Relaxed structures: P42/nmc ZrO2(001) on I4/mmm Ba2ZrS4(001)

2 cells of ZrO2(001) on 1 of Ba2ZrS4(001), with [1-10] along [010]; the film is strained by −2.5% and −2.5% in the plane and +1.3% along its normal. The learned potential PET-MAD placed the film on the substrate, for up to three pairs of terminations. DFT then relaxed up to 6 Å on each side of the interface, with the rest of the substrate held and the rest of the film rigid, and the same atoms of each slab alone.

The strained slab of P42/nmc ZrO2(001) alone (28 O and 14 Zr atoms), relaxed in r2SCAN+rVV10:
42
Lattice="4.9585 0 0 0 4.9585 0 0 0 32" pbc="T T F"
O 0.996 0.957 7.058
O 3.476 3.436 7.058
Zr 2.236 2.195 8.036
Zr 4.715 4.675 8.036
O 3.478 0.957 9.017
O 0.998 3.436 9.017
O 0.998 0.957 9.708
O 3.478 3.436 9.708
Zr 4.713 2.193 10.718
Zr 2.234 4.672 10.718
O 3.474 0.954 11.753
O 0.995 3.433 11.753
O 0.995 0.953 12.322
O 3.474 3.433 12.322
Zr 2.233 2.193 13.366
Zr 4.712 4.672 13.366
O 3.476 0.958 14.432
O 0.997 3.437 14.432
O 0.997 0.956 14.935
O 3.477 3.435 14.935
Zr 4.713 2.194 16.001
Zr 2.234 4.673 16.001
O 3.475 0.955 17.067
O 0.996 3.434 17.067
O 0.994 0.953 17.569
O 3.474 3.432 17.569
Zr 2.233 2.193 18.634
Zr 4.712 4.672 18.634
O 3.479 0.96 19.673
O 1 3.44 19.673
O 1 0.959 20.248
O 3.479 3.438 20.248
Zr 4.709 2.192 21.284
Zr 2.23 4.671 21.284
O 3.481 0.944 22.291
O 1.002 3.423 22.291
O 1.003 0.943 22.981
O 3.482 3.422 22.981
Zr 2.241 2.184 23.961
Zr 4.721 4.663 23.961
O 3.483 0.946 24.948
O 1.004 3.426 24.948
